Relaxed crystal structures

MgCoAlO4 (Imma), relaxed in r2SCAN+U:
{"group": "Imma", "cell": {"a": 5.69, "b": 5.754, "c": 8.07}, "sites": [["Mg", "4e", 0, 0.25, 0.8708], ["Co", "4b", 0, 0, 0.5], ["Al", "4c", 0.25, 0.25, 0.25], ["O", "8h", 0, 0.4704, 0.2615], ["O", "8i", 0.2753, 0.25, 0.0149]]}

MgCoAlO4 (P4122), relaxed in r2SCAN+U:
{"group": "P4_122", "cell": {"a": 5.715, "c": 8.091}, "sites": [["Co", "4a", 0, 0.2527, 0], ["Al", "4b", 0.5, 0.2521, 0], ["Mg", "4c", 0.247, 0.247, 0.375], ["O", "8d", 0.9695, 0.2527, 0.2369], ["O", "8d", 0.5235, 0.253, 0.2358]]}

ZnCoAlO4 (P4122), relaxed in r2SCAN+U:
{"group": "P4_122", "cell": {"a": 5.707, "c": 8.075}, "sites": [["Co", "4a", 0, 0.2519, 0], ["Al", "4b", 0.5, 0.2512, 0], ["Zn", "4c", 0.2471, 0.2471, 0.375], ["O", "8d", 0.9696, 0.2524, 0.2366], ["O", "8d", 0.525, 0.2528, 0.2354]]}

BeCoAlO4 (P4122), relaxed in r2SCAN+U:
{"group": "P4_122", "cell": {"a": 5.431, "c": 7.677}, "sites": [["Co", "4a", 0, 0.2491, 0], ["Al", "4b", 0.5, 0.2476, 0], ["Be", "4c", 0.2503, 0.2503, 0.375], ["O", "8d", 0.9937, 0.2523, 0.2476], ["O", "8d", 0.5072, 0.2527, 0.2455]]}

LiCoSiO4 (P4122), relaxed in r2SCAN+U:
{"group": "P4_122", "cell": {"a": 5.546, "c": 7.806}, "sites": [["Co", "4a", 0, 0.2624, 0], ["Si", "4b", 0.5, 0.2577, 0], ["Li", "4c", 0.2417, 0.2417, 0.375], ["O", "8d", 0.9566, 0.2657, 0.2431], ["O", "8d", 0.5163, 0.2666, 0.2306]]}

LiCoSiO4 (C2), relaxed in r2SCAN+U:
{"group": "C2", "cell": {"a": 6.67, "b": 7.419, "c": 4.723, "beta": 134.33}, "sites": [["Li", "2a", 0, 0, 0], ["Co", "2a", 0, 0.4974, 0], ["Si", "2b", 0, 0.7473, 0.5], ["O", "4c", 0.1861, 0.6211, 0.4732], ["O", "4c", 0.2081, 0.8756, 0.891]]}

LiCoSiO4 (Imma), relaxed in r2SCAN+U:
{"group": "Imma", "cell": {"a": 5.428, "b": 5.653, "c": 7.837}, "sites": [["Li", "4e", 0, 0.25, 0.8745], ["Co", "4b", 0, 0, 0.5], ["Si", "4c", 0.25, 0.25, 0.25], ["O", "8h", 0, 0.4629, 0.2562], ["O", "8i", 0.2675, 0.25, 0.0258]]}
